Relaxed structures from a DFT study of N in place of O at the 180° domain wall on (100) in tetragonal PbTiO3

They can include metastable forms and reference structures, such as a clean host or a free molecule. Learned potentials proposed many of the starting structures, and made any amorphous part.

The defect with the wall at one place (NO107Pb36Ti36, charge -1), relaxed in r2SCAN+rVV10:
180
Lattice="8.2658 0 0 0 7.8106 0 0.0004 0.0001 35.1343" pbc="T T T"
Pb 4.102 0.201 -0.003
Pb 8.234 0.201 -0.003
O 2.023 1.863 0.006
O 6.156 1.865 0.005
Pb 4.101 4.105 -0.003
O 2.022 5.77 0.006
O 6.157 5.769 0.006
O 0.065 1.918 1.925
O 4.198 1.918 1.925
Ti 1.877 2.007 1.947
Ti 6.01 2.007 1.948
O 0.065 5.823 1.926
O 4.198 5.823 1.924
Ti 1.877 5.912 1.948
Ti 6.01 5.912 1.947
O 2.136 3.877 1.968
O 6.268 3.878 1.97
O 2.135 7.783 1.969
O 6.269 7.783 1.968
Pb 3.756 0.032 3.909
Pb 7.889 0.031 3.909
O 2.179 1.922 3.906
O 6.312 1.921 3.906
Pb 3.756 3.937 3.909
Pb 7.889 3.937 3.908
O 2.179 5.827 3.906
O 6.311 5.828 3.906
O 0.083 1.931 5.854
O 4.217 1.931 5.853
Ti 1.855 1.956 5.861
Ti 5.988 1.956 5.86
O 2.179 3.888 5.852
O 6.311 3.888 5.852
O 0.083 5.836 5.853
O 4.216 5.836 5.854
Ti 1.855 5.862 5.86
Ti 5.988 5.862 5.86
O 2.178 7.793 5.851
O 6.312 7.793 5.852
Pb 3.754 0.033 7.822
Pb 7.887 0.032 7.822
O 2.175 1.921 7.801
O 6.308 1.922 7.801
Pb 3.754 3.937 7.822
Pb 7.887 3.937 7.822
O 2.174 5.826 7.801
O 6.309 5.827 7.801
O 2.126 3.877 9.735
O 6.259 3.876 9.735
O 2.127 7.782 9.734
O 6.26 7.782 9.736
O 0.059 1.917 9.78
O 4.193 1.915 9.78
Ti 1.871 2.005 9.774
Ti 6.005 2.004 9.773
O 0.059 5.822 9.782
O 4.192 5.822 9.778
Ti 1.871 5.909 9.771
Ti 6.004 5.91 9.773
Pb 4.114 0.198 11.738
Pb 8.254 0.196 11.741
O 2.009 1.865 11.705
O 6.141 1.869 11.706
Pb 4.121 4.104 11.738
Pb 8.251 4.102 11.738
O 2.011 5.773 11.704
O 6.137 5.769 11.705
O 3.986 1.923 13.62
O 8.118 1.924 13.618
O 3.984 5.829 13.619
O 8.118 5.831 13.607
Ti 2.173 2.011 13.668
Ti 6.306 2.011 13.662
O 1.909 3.883 13.655
O 6.043 3.882 13.658
Ti 2.173 5.915 13.66
Ti 6.309 5.917 13.663
O 1.911 7.788 13.656
O 6.043 7.788 13.656
Pb 4.43 0.044 15.646
O 1.88 1.929 15.601
O 6.013 1.928 15.605
Pb 4.434 3.929 15.646
O 1.878 5.833 15.6
O 6.024 5.835 15.602
Pb 0.306 0.042 15.651
Pb 0.308 3.925 15.651
O 3.981 1.939 17.547
O 8.117 1.938 17.533
O 1.9 3.896 17.537
O 6.024 3.894 17.548
O 3.993 5.846 17.533
O 1.899 7.797 17.537
Ti 2.208 1.957 17.603
Ti 6.35 1.954 17.581
O 8.119 5.844 17.57
Ti 2.219 5.861 17.56
Ti 6.343 5.859 17.565
O 6.024 7.801 17.551
O 1.926 1.936 19.518
O 6.04 1.942 19.512
O 1.937 5.845 19.494
O 6.022 5.844 19.493
Pb 4.441 3.933 19.557
Pb 0.283 3.967 19.589
Pb 0.289 7.762 19.583
Pb 4.444 7.786 19.555
O 1.933 0.004 21.471
O 6.026 0.007 21.469
Ti 2.237 1.948 21.474
O 4.012 1.942 21.472
Ti 6.353 1.946 21.473
O 8.132 1.939 21.471
O 1.933 3.879 21.47
O 6.027 3.877 21.473
O 3.974 5.844 21.47
N 8.196 5.844 21.47
Ti 2.176 5.855 21.474
Ti 6.415 5.852 21.473
O 1.927 1.938 23.425
O 6.043 1.938 23.431
Pb 4.444 3.929 23.395
Pb 0.287 3.962 23.367
O 1.939 5.843 23.45
Pb 0.292 7.76 23.373
Pb 4.446 7.783 23.397
O 6.024 5.848 23.45
Ti 2.214 1.949 25.346
O 3.986 1.941 25.392
Ti 6.355 1.946 25.364
O 8.121 1.939 25.403
O 1.906 3.895 25.406
O 6.03 3.894 25.392
O 3.998 5.847 25.406
O 8.124 5.845 25.367
Ti 2.224 5.853 25.386
Ti 6.349 5.851 25.38
O 1.904 7.796 25.403
O 6.029 7.8 25.395
Pb 0.315 0.009 27.304
Pb 4.44 0.007 27.307
O 1.886 1.937 27.343
O 6.019 1.941 27.34
Pb 0.315 3.892 27.304
Pb 4.441 3.895 27.308
O 1.884 5.845 27.345
O 6.03 5.843 27.342
O 3.978 1.938 29.295
O 8.11 1.938 29.296
Ti 2.206 1.952 29.275
Ti 6.339 1.952 29.278
O 1.883 3.892 29.295
O 6.016 3.893 29.298
O 3.976 5.843 29.296
O 8.111 5.843 29.307
Ti 2.205 5.857 29.282
Ti 6.342 5.857 29.279
O 1.884 7.798 29.298
O 6.016 7.798 29.295
Pb 0.302 0.031 31.221
Pb 4.435 0.03 31.22
O 1.879 1.928 31.241
O 6.013 1.926 31.24
Pb 0.301 3.935 31.221
Pb 4.434 3.937 31.22
O 1.881 5.83 31.242
O 6.01 5.833 31.241
O 3.99 1.921 33.224
O 8.122 1.921 33.225
Ti 2.178 2.009 33.19
Ti 6.31 2.01 33.191
O 1.917 3.88 33.183
O 6.05 3.88 33.18
O 3.99 5.826 33.226
O 8.122 5.826 33.224
Ti 2.178 5.915 33.192
Ti 6.31 5.915 33.192
O 1.918 7.785 33.181
O 6.049 7.785 33.182
Pb 8.237 4.106 35.13

The defect with the wall at one place (NO107Pb36Ti36, charge -1), relaxed in r2SCAN+rVV10:
180
Lattice="8.2658 0 0 0 7.8106 0 0.0004 0.0001 35.1343" pbc="T T T"
Pb 4.097 0.199 0.027
Pb 8.22 0.195 0.03
Pb 4.085 4.103 0.03
Pb 8.225 4.103 0.03
O 0.09 1.924 1.908
O 4.223 1.925 1.91
O 2.165 3.882 1.947
O 6.3 3.883 1.944
O 0.09 5.832 1.898
O 4.224 5.828 1.909
O 2.165 7.788 1.948
O 6.297 7.788 1.949
Ti 1.901 2.01 1.952
Ti 6.035 2.011 1.958
Ti 1.9 5.918 1.953
Ti 6.035 5.915 1.95
Pb 3.778 0.042 3.937
Pb 7.901 0.041 3.942
O 2.195 1.93 3.896
O 6.328 1.932 3.892
Pb 3.774 3.927 3.936
Pb 7.9 3.923 3.943
O 2.184 5.833 3.893
O 6.33 5.832 3.89
O 0.09 1.939 5.824
O 4.226 1.939 5.837
O 2.183 3.894 5.84
O 6.307 3.896 5.83
O 4.214 5.846 5.822
O 2.183 7.8 5.839
O 6.309 7.797 5.826
Ti 1.858 1.953 5.872
Ti 5.999 1.955 5.893
O 0.089 5.845 5.86
Ti 1.865 5.859 5.855
Ti 5.988 5.859 5.85
O 2.167 1.94 7.803
O 6.282 1.936 7.809
Pb 3.765 3.93 7.849
O 2.186 5.846 7.783
O 6.27 5.848 7.784
Pb 3.763 7.783 7.847
Pb 7.923 3.962 7.879
Pb 7.919 7.757 7.874
O 2.18 0.007 9.761
O 6.274 0.004 9.763
O 0.075 1.941 9.761
Ti 1.854 1.944 9.764
O 4.194 1.941 9.762
Ti 5.969 1.946 9.764
O 2.181 3.877 9.761
O 6.272 3.879 9.759
N 0.011 5.843 9.762
Ti 1.792 5.85 9.764
O 4.233 5.846 9.76
Ti 6.03 5.853 9.765
O 2.163 1.941 11.721
O 6.281 1.94 11.716
Pb 3.761 3.926 11.687
Pb 7.918 3.957 11.658
O 2.182 5.846 11.741
O 6.266 5.843 11.74
Pb 3.759 7.78 11.688
Pb 7.915 7.756 11.663
Ti 5.992 1.947 13.635
O 0.085 1.94 13.695
Ti 1.851 1.945 13.655
O 4.22 1.941 13.681
O 2.176 3.894 13.684
O 6.301 3.896 13.696
O 0.082 5.845 13.658
O 4.208 5.846 13.696
Ti 1.857 5.85 13.671
Ti 5.981 5.851 13.676
O 2.176 7.8 13.684
O 6.303 7.796 13.693
Pb 3.766 0.006 15.598
Pb 7.891 0.008 15.593
O 2.188 1.94 15.63
O 6.32 1.937 15.633
Pb 3.766 3.893 15.598
Pb 7.891 3.891 15.593
O 2.176 5.844 15.633
O 6.322 5.845 15.635
O 0.096 1.938 17.587
O 4.229 1.938 17.585
Ti 1.867 1.951 17.569
Ti 6.001 1.951 17.565
O 2.191 3.892 17.587
O 6.323 3.892 17.586
O 0.096 5.843 17.597
O 4.23 5.843 17.587
Ti 1.865 5.856 17.569
Ti 6.001 5.857 17.572
O 2.19 7.798 17.586
O 6.323 7.798 17.588
Pb 3.772 0.028 19.509
Pb 7.905 0.029 19.511
O 2.194 1.927 19.53
O 6.327 1.927 19.531
Pb 3.772 3.935 19.51
Pb 7.905 3.934 19.51
O 2.197 5.833 19.532
O 6.326 5.831 19.532
O 0.086 1.923 21.515
O 4.218 1.92 21.515
Ti 1.898 2.009 21.482
Ti 6.029 2.01 21.479
O 2.159 3.88 21.471
O 6.288 3.88 21.473
O 0.086 5.825 21.514
O 4.218 5.828 21.517
Ti 1.897 5.915 21.481
Ti 6.03 5.914 21.483
O 2.155 7.785 21.472
O 6.291 7.785 21.471
Pb 4.111 0.2 23.421
Pb 8.238 0.201 23.419
O 2.051 1.866 23.43
O 6.184 1.862 23.43
Pb 4.106 4.105 23.42
Pb 8.243 4.105 23.42
O 2.05 5.768 23.43
O 6.185 5.771 23.43
O 4.01 1.919 25.349
O 8.142 1.917 25.349
O 4.009 5.823 25.349
Ti 2.198 2.007 25.371
Ti 6.33 2.008 25.371
O 1.938 3.877 25.394
O 6.072 3.878 25.392
O 8.143 5.824 25.35
Ti 2.197 5.913 25.372
Ti 6.331 5.912 25.372
O 1.939 7.783 25.393
O 6.071 7.782 25.394
Pb 0.318 0.034 27.332
Pb 4.452 0.033 27.332
O 1.897 1.922 27.33
O 6.03 1.922 27.33
Pb 0.319 3.938 27.332
Pb 4.451 3.939 27.333
O 1.897 5.827 27.33
O 6.029 5.827 27.33
O 3.992 1.931 29.278
O 8.125 1.931 29.278
Ti 2.22 1.957 29.285
Ti 6.353 1.957 29.285
O 1.897 3.888 29.276
O 6.029 3.888 29.276
O 3.992 5.836 29.278
O 8.125 5.836 29.277
Ti 2.22 5.863 29.284
Ti 6.353 5.862 29.284
O 1.897 7.793 29.276
O 6.03 7.793 29.276
Pb 0.321 0.033 31.246
Pb 4.455 0.034 31.247
O 1.9 1.921 31.226
O 6.034 1.922 31.226
Pb 0.322 3.938 31.247
Pb 4.454 3.938 31.246
O 1.9 5.827 31.226
O 6.034 5.826 31.226
O 4.016 1.914 33.205
O 8.151 1.917 33.205
Ti 2.204 2.004 33.198
Ti 6.338 2.005 33.198
O 1.951 3.877 33.159
O 6.082 3.877 33.161
O 4.018 5.823 33.203
O 8.15 5.821 33.206
Ti 2.205 5.911 33.197
Ti 6.337 5.909 33.196
O 1.948 7.782 33.16
O 6.083 7.782 33.158
O 2.069 1.869 35.131
O 6.199 1.863 35.129
O 2.072 5.77 35.129
O 6.199 5.776 35.129

The defect with the wall at one place (NO107Pb36Ti36, charge -1), relaxed in r2SCAN+rVV10:
180
Lattice="8.2658 0 0 0 7.8106 0 0.0004 0.0001 35.1343" pbc="T T T"
Pb 4.09 0.2 0.016
Pb 8.224 0.2 0.016
O 2.051 1.864 -0.002
O 6.184 1.864 -0.002
Pb 4.09 4.105 0.016
Pb 8.222 4.105 0.017
O 2.051 5.769 -0.002
O 6.183 5.769 -0.002
O 0.082 1.92 1.912
O 4.214 1.919 1.912
O 0.082 5.825 1.911
O 4.214 5.826 1.913
Ti 1.893 2.009 1.95
Ti 6.026 2.009 1.951
O 2.156 3.879 1.955
O 6.288 3.879 1.954
Ti 1.893 5.915 1.95
Ti 6.026 5.915 1.951
O 2.155 7.784 1.953
O 6.288 7.784 1.954
Pb 3.768 0.034 3.925
Pb 7.901 0.033 3.925
O 2.19 1.922 3.897
O 6.323 1.923 3.896
Pb 3.768 3.938 3.925
Pb 7.9 3.938 3.925
O 2.19 5.829 3.897
O 6.324 5.828 3.896
O 0.09 1.931 5.841
O 4.223 1.931 5.844
O 2.186 3.888 5.837
O 6.317 3.888 5.838
O 0.091 5.837 5.844
O 4.223 5.837 5.84
O 2.186 7.793 5.841
O 6.318 7.793 5.838
Ti 1.862 1.957 5.866
Ti 5.996 1.956 5.867
Ti 1.863 5.862 5.864
Ti 5.995 5.862 5.865
Pb 3.758 0.032 7.839
Pb 7.888 0.029 7.84
O 2.177 1.925 7.794
O 6.309 1.922 7.793
Pb 3.76 3.932 7.838
Pb 7.888 3.935 7.841
O 2.182 5.825 7.793
O 6.306 5.827 7.793
O 2.128 3.878 9.728
O 6.257 3.875 9.722
O 2.124 7.783 9.72
O 6.258 7.783 9.721
O 0.055 1.919 9.775
O 4.191 1.917 9.771
Ti 1.867 2 9.781
Ti 6.005 1.999 9.784
O 0.058 5.819 9.756
O 4.193 5.821 9.779
Ti 1.864 5.903 9.77
Ti 6.003 5.908 9.78
O 2.01 1.864 11.697
O 6.129 1.875 11.704
O 1.993 5.779 11.696
O 6.158 5.771 11.7
Pb 0.009 0.196 11.773
Pb 4.094 0.211 11.755
Pb 4.109 4.084 11.75
Pb 8.262 4.09 11.77
O 3.983 1.923 13.615
O 8.122 1.93 13.594
O 1.931 3.886 13.63
O 3.998 5.837 13.595
O 8.12 5.828 13.64
O 1.915 7.786 13.635
Ti 2.166 2.025 13.698
Ti 6.309 2.018 13.669
O 6.045 3.884 13.655
Ti 2.179 5.923 13.656
Ti 6.298 5.925 13.653
O 6.052 7.792 13.655
O 1.919 1.92 15.611
O 6.026 1.927 15.607
O 1.931 5.834 15.586
O 6.007 5.835 15.588
Pb 4.429 0.022 15.655
Pb 0.245 4.028 15.705
Pb 4.417 3.979 15.662
Pb 0.271 7.807 15.688
N 8.183 5.836 17.545
O 1.916 0.005 17.564
O 6.014 0.01 17.564
O 3.999 1.941 17.561
O 8.12 1.941 17.557
Ti 2.223 1.965 17.567
Ti 6.338 1.955 17.566
O 1.923 3.879 17.566
O 6.013 3.88 17.561
O 3.962 5.841 17.557
Ti 2.163 5.873 17.574
Ti 6.398 5.861 17.567
O 1.911 1.936 19.518
O 6.033 1.943 19.522
Pb 4.436 3.933 19.498
Pb 0.28 3.964 19.47
O 1.926 5.848 19.54
O 6.016 5.846 19.542
Pb 0.287 7.776 19.483
Pb 4.441 7.791 19.5
Ti 2.209 1.949 21.443
O 3.979 1.943 21.479
Ti 6.348 1.948 21.462
O 8.114 1.942 21.493
O 1.899 3.899 21.492
O 6.023 3.896 21.484
O 3.99 5.85 21.495
O 8.117 5.848 21.46
Ti 2.217 5.852 21.483
Ti 6.343 5.852 21.474
O 1.894 7.799 21.492
O 6.023 7.802 21.482
Pb 0.311 0.004 23.406
Pb 4.438 0 23.411
O 1.883 1.942 23.433
O 6.016 1.942 23.43
Pb 0.311 3.887 23.405
Pb 4.438 3.891 23.412
O 1.882 5.847 23.435
O 6.026 5.848 23.433
Ti 2.207 1.943 25.369
O 3.978 1.941 25.38
Ti 6.34 1.943 25.374
O 8.11 1.942 25.381
O 1.885 3.894 25.386
O 6.017 3.894 25.385
Ti 2.206 5.849 25.377
O 3.975 5.847 25.382
Ti 6.343 5.849 25.374
O 8.111 5.846 25.392
O 1.885 7.8 25.386
O 6.017 7.8 25.386
O 1.881 1.939 27.333
O 6.015 1.939 27.332
Pb 0.306 3.899 27.323
Pb 4.439 3.9 27.323
O 1.883 5.844 27.334
O 6.012 5.844 27.333
Pb 0.306 7.805 27.323
Pb 4.439 7.804 27.323
Ti 2.208 1.95 29.281
O 3.978 1.936 29.287
Ti 6.34 1.949 29.283
O 8.111 1.937 29.288
O 1.885 3.891 29.283
O 6.017 3.891 29.281
O 3.978 5.842 29.289
O 8.111 5.842 29.287
Ti 2.207 5.855 29.284
Ti 6.341 5.855 29.283
O 1.884 7.797 29.282
O 6.017 7.797 29.282
Pb 0.308 0.029 31.237
Pb 4.441 0.029 31.237
O 1.887 1.924 31.231
O 6.02 1.925 31.231
Pb 0.308 3.933 31.237
Pb 4.441 3.934 31.237
O 1.886 5.83 31.232
O 6.02 5.83 31.231
O 4.004 1.918 33.211
O 8.136 1.918 33.211
Ti 2.191 2.006 33.194
Ti 6.324 2.007 33.194
O 1.934 3.877 33.166
O 6.068 3.877 33.166
O 4.003 5.823 33.211
O 8.137 5.824 33.212
Ti 2.191 5.912 33.194
Ti 6.324 5.912 33.194
O 1.935 7.783 33.167
O 6.067 7.783 33.166

The defect with the wall at one place (NO107Pb36Ti36, charge -1), relaxed in r2SCAN+rVV10:
180
Lattice="8.2658 0 0 0 7.8106 0 0.0004 0.0001 35.1343" pbc="T T T"
Pb 4.096 0.198 0.027
Pb 8.231 0.198 0.026
Pb 4.097 4.103 0.026
Pb 8.23 4.103 0.026
O 0.098 1.925 1.907
O 4.231 1.925 1.907
O 2.172 3.883 1.946
O 6.305 3.883 1.947
O 0.098 5.831 1.906
O 4.231 5.831 1.907
O 2.173 7.789 1.946
O 6.305 7.789 1.946
Ti 1.909 2.011 1.954
Ti 6.042 2.011 1.953
Ti 1.909 5.917 1.953
Ti 6.042 5.917 1.954
Pb 3.785 0.031 3.932
Pb 7.918 0.031 3.933
O 2.207 1.929 3.891
O 6.339 1.928 3.891
Pb 3.785 3.936 3.932
Pb 7.918 3.936 3.932
O 2.206 5.834 3.891
O 6.34 5.835 3.891
O 0.107 1.938 5.832
O 4.241 1.938 5.834
O 2.202 3.893 5.832
O 6.334 3.893 5.832
O 0.108 5.843 5.835
O 4.24 5.843 5.831
O 2.201 7.798 5.833
O 6.334 7.798 5.834
Ti 1.879 1.952 5.868
Ti 6.012 1.952 5.868
Ti 1.88 5.857 5.867
Ti 6.011 5.857 5.867
O 2.195 1.937 7.79
O 6.329 1.939 7.791
Pb 3.774 3.903 7.845
Pb 7.908 3.905 7.845
O 2.199 5.841 7.789
O 6.326 5.841 7.79
Pb 3.774 7.808 7.845
Pb 7.907 7.807 7.845
O 0.091 1.937 9.749
O 4.225 1.936 9.741
O 2.183 3.891 9.729
O 6.32 3.891 9.734
O 0.091 5.842 9.731
O 4.227 5.842 9.747
O 2.184 7.796 9.726
O 6.318 7.797 9.729
Ti 1.865 1.948 9.781
Ti 5.998 1.948 9.778
Ti 1.861 5.854 9.776
Ti 5.999 5.854 9.779
O 2.18 1.923 11.689
O 6.306 1.923 11.692
O 2.156 5.832 11.69
O 6.319 5.835 11.693
Pb 3.764 0.034 11.761
Pb 7.898 0.034 11.765
Pb 3.758 3.919 11.765
Pb 7.897 3.917 11.767
O 0.058 1.918 13.632
O 2.126 3.878 13.611
O 6.246 3.882 13.614
O 4.181 5.83 13.635
O 2.123 7.785 13.62
O 6.254 7.783 13.628
O 4.196 1.909 13.659
Ti 1.856 1.993 13.702
Ti 5.998 1.998 13.695
O 0.057 5.834 13.707
Ti 1.874 5.901 13.676
Ti 5.992 5.898 13.676
O 2.003 1.882 15.614
O 6.128 1.876 15.614
O 2.055 5.78 15.591
O 6.077 5.794 15.595
Pb 4.151 0.145 15.687
Pb 8.242 0.099 15.703
Pb -0.001 4.12 15.712
Pb 4.114 4.132 15.699
O 3.987 1.94 17.535
O 8.109 1.906 17.55
O 3.946 5.8 17.546
N 8.172 5.855 17.499
O 1.94 -0.001 17.569
O 5.997 0.003 17.568
Ti 2.176 2.005 17.563
Ti 6.297 1.988 17.565
O 1.913 3.87 17.577
O 6.036 3.878 17.578
Ti 2.096 5.928 17.573
Ti 6.361 5.892 17.567
Pb 0.266 0.019 19.522
Pb 4.425 0.006 19.504
O 1.886 1.926 19.523
O 6.009 1.931 19.525
Pb 0.268 3.978 19.494
Pb 4.41 3.971 19.494
O 1.895 5.843 19.54
O 6.002 5.845 19.54
O 3.966 1.944 21.48
O 8.094 1.941 21.479
Ti 2.197 1.959 21.454
Ti 6.324 1.96 21.462
O 1.878 3.899 21.485
O 6.008 3.899 21.481
O 3.972 5.849 21.484
O 8.101 5.85 21.461
Ti 2.199 5.862 21.483
Ti 6.327 5.861 21.478
O 1.874 7.802 21.49
O 6.006 7.803 21.481
Pb 0.297 0.01 23.421
Pb 4.428 0.006 23.421
O 1.87 1.945 23.429
O 6.004 1.944 23.429
Pb 0.298 3.896 23.419
Pb 4.427 3.9 23.422
O 1.87 5.847 23.432
O 6.011 5.849 23.431
Ti 2.2 1.948 25.375
O 3.97 1.944 25.377
Ti 6.332 1.947 25.377
O 8.102 1.944 25.378
O 1.876 3.897 25.381
O 6.01 3.897 25.381
O 3.969 5.849 25.38
O 8.103 5.849 25.386
Ti 2.199 5.852 25.38
Ti 6.335 5.852 25.379
O 1.877 7.802 25.379
O 6.01 7.803 25.381
O 1.879 1.941 27.329
O 6.012 1.941 27.329
Pb 0.303 3.902 27.333
Pb 4.436 3.903 27.333
O 1.88 5.847 27.331
O 6.01 5.847 27.33
Pb 0.303 7.808 27.334
Pb 4.436 7.807 27.333
O 3.98 1.939 29.283
O 8.113 1.939 29.283
Ti 2.21 1.952 29.286
Ti 6.342 1.952 29.286
O 1.887 3.894 29.276
O 6.02 3.894 29.276
O 3.98 5.844 29.284
O 8.113 5.844 29.283
Ti 2.21 5.857 29.287
Ti 6.343 5.857 29.287
O 1.887 7.799 29.276
O 6.019 7.799 29.276
Pb 0.315 0.03 31.246
Pb 4.448 0.03 31.247
O 1.894 1.927 31.227
O 6.027 1.927 31.227
Pb 0.315 3.935 31.246
Pb 4.448 3.935 31.247
O 1.894 5.832 31.227
O 6.027 5.833 31.227
O 4.016 1.921 33.205
O 8.148 1.92 33.205
Ti 2.203 2.007 33.197
Ti 6.336 2.007 33.198
O 1.947 3.88 33.16
O 6.08 3.88 33.16
O 4.016 5.825 33.205
O 8.148 5.826 33.206
Ti 2.203 5.912 33.197
Ti 6.336 5.912 33.198
O 1.948 7.785 33.16
O 6.08 7.785 33.161
O 2.069 1.868 35.129
O 6.203 1.869 35.129
O 2.07 5.774 35.129
O 6.202 5.773 35.129

The defect with the wall at one place (NO107Pb36Ti36, charge -1), relaxed in r2SCAN+rVV10:
180
Lattice="8.2658 0 0 0 7.8106 0 0.0004 0.0001 35.1343" pbc="T T T"
O 2 1.87 0.009
O 6.133 1.869 0.009
O 2.001 5.774 0.009
O 6.133 5.775 0.009
O 0.056 1.92 1.935
O 4.189 1.92 1.934
Ti 1.869 2.006 1.94
Ti 6.002 2.006 1.94
O 0.056 5.825 1.934
O 4.189 5.825 1.935
Ti 1.869 5.912 1.94
Ti 6.002 5.912 1.94
O 2.123 3.88 1.98
O 6.256 3.88 1.979
O 2.123 7.785 1.979
O 6.256 7.785 1.979
Pb 3.758 0.03 3.889
Pb 7.891 0.03 3.889
O 2.178 1.927 3.912
O 6.311 1.927 3.912
Pb 3.758 3.935 3.889
Pb 7.891 3.935 3.889
O 2.178 5.833 3.912
O 6.311 5.832 3.912
Ti 1.864 5.857 5.85
Ti 5.997 5.857 5.85
O 0.093 1.939 5.856
O 4.226 1.939 5.856
Ti 1.864 1.952 5.851
Ti 5.996 1.952 5.851
O 2.187 3.894 5.864
O 6.319 3.894 5.864
O 0.093 5.845 5.856
O 4.226 5.844 5.854
O 2.187 7.799 5.864
O 6.32 7.799 5.863
O 2.195 1.941 7.81
O 6.328 1.941 7.81
Pb 3.771 3.903 7.803
Pb 7.904 3.902 7.803
O 2.197 5.847 7.809
O 6.328 5.847 7.808
Pb 3.771 7.807 7.803
Pb 7.904 7.808 7.802
O 0.106 1.944 9.761
Ti 1.876 1.948 9.759
O 4.238 1.944 9.762
Ti 6.008 1.948 9.761
O 2.199 3.897 9.759
O 6.332 3.897 9.759
O 0.105 5.849 9.753
O 4.24 5.849 9.759
Ti 1.873 5.853 9.758
Ti 6.009 5.853 9.757
O 2.199 7.803 9.759
O 6.332 7.803 9.761
Pb 3.781 0.005 11.714
Pb 7.912 0.009 11.714
O 2.206 1.945 11.71
O 6.34 1.946 11.71
Pb 3.782 3.9 11.714
Pb 7.912 3.896 11.717
O 2.199 5.849 11.707
O 6.339 5.847 11.707
O 6.336 7.802 13.649
O 0.116 1.941 13.66
O 4.244 1.945 13.659
Ti 1.887 1.958 13.674
Ti 6.013 1.959 13.682
O 2.203 3.9 13.659
O 6.334 3.9 13.656
O 4.239 5.849 13.654
O 0.109 5.85 13.677
Ti 1.884 5.86 13.659
Ti 6.012 5.862 13.653
O 2.205 7.804 13.659
Pb 3.786 0.004 15.631
Pb 7.945 0.018 15.613
O 2.204 1.932 15.614
O 6.327 1.927 15.616
Pb 3.799 3.968 15.64
Pb 7.943 3.974 15.639
O 2.21 5.846 15.599
O 6.317 5.845 15.599
O 2.218 0.004 17.572
O 6.274 0 17.572
O 0.104 1.906 17.589
O 4.226 1.942 17.603
Ti 1.916 1.987 17.573
Ti 6.035 2.003 17.574
O 2.177 3.879 17.562
O 6.302 3.871 17.562
O 4.267 5.803 17.594
N 0.041 5.859 17.642
Ti 1.853 5.889 17.571
Ti 6.115 5.924 17.562
Pb 4.056 0.137 19.447
Pb 8.228 0.087 19.423
Pb 4.098 4.126 19.44
Pb 8.209 4.114 19.421
O 2.089 1.879 19.524
O 6.211 1.886 19.524
O 2.14 5.798 19.543
O 6.16 5.782 19.548
Ti 2.214 1.996 21.441
Ti 6.358 1.99 21.434
O 8.156 5.835 21.432
O 4.017 1.911 21.482
O 8.155 1.92 21.509
O 1.966 3.882 21.523
O 6.087 3.879 21.528
O 4.032 5.83 21.505
Ti 2.221 5.896 21.461
Ti 6.34 5.899 21.46
O 1.961 7.784 21.512
O 6.091 7.786 21.519
Pb 0.313 0.033 23.368
Pb 4.448 0.033 23.373
O 1.906 1.925 23.446
O 6.032 1.924 23.449
Pb 0.315 3.915 23.366
Pb 4.454 3.917 23.369
O 1.893 5.836 23.445
O 6.056 5.833 23.448
Ti 2.213 1.948 25.359
O 3.985 1.936 25.398
Ti 6.346 1.948 25.356
O 8.119 1.937 25.39
O 1.891 3.891 25.406
O 6.027 3.891 25.41
O 3.983 5.842 25.392
O 8.12 5.843 25.409
Ti 2.211 5.854 25.357
Ti 6.349 5.854 25.36
O 1.893 7.797 25.41
O 6.027 7.796 25.413
O 1.88 1.939 27.348
O 6.015 1.938 27.349
Pb 0.301 3.905 27.29
Pb 4.435 3.903 27.289
O 1.883 5.842 27.348
O 6.01 5.842 27.349
Pb 0.302 7.807 27.29
Pb 4.435 7.808 27.29
O 3.967 1.938 29.305
O 8.1 1.938 29.307
Ti 2.196 1.952 29.269
Ti 6.329 1.952 29.269
O 1.874 3.893 29.308
O 6.006 3.893 29.307
O 3.967 5.843 29.308
O 8.1 5.843 29.304
Ti 2.196 5.857 29.27
Ti 6.328 5.858 29.27
O 1.874 7.799 29.306
O 6.007 7.798 29.307
Pb 0.288 0.031 31.202
Pb 4.421 0.031 31.203
O 1.867 1.929 31.247
O 5.999 1.929 31.248
Pb 0.288 3.936 31.203
Pb 4.421 3.936 31.203
O 1.866 5.835 31.248
O 6.001 5.835 31.248
O 3.975 1.926 33.233
O 8.108 1.926 33.232
Ti 2.163 2.011 33.184
Ti 6.296 2.012 33.184
O 1.899 3.884 33.193
O 6.032 3.884 33.193
O 3.974 5.831 33.232
O 8.107 5.832 33.233
Ti 2.163 5.917 33.183
Ti 6.296 5.917 33.184
O 1.899 7.789 33.194
O 6.032 7.789 33.193
Pb 4.114 0.197 35.108
Pb 8.246 0.197 35.109
Pb 4.113 4.102 35.109
Pb 8.247 4.102 35.108
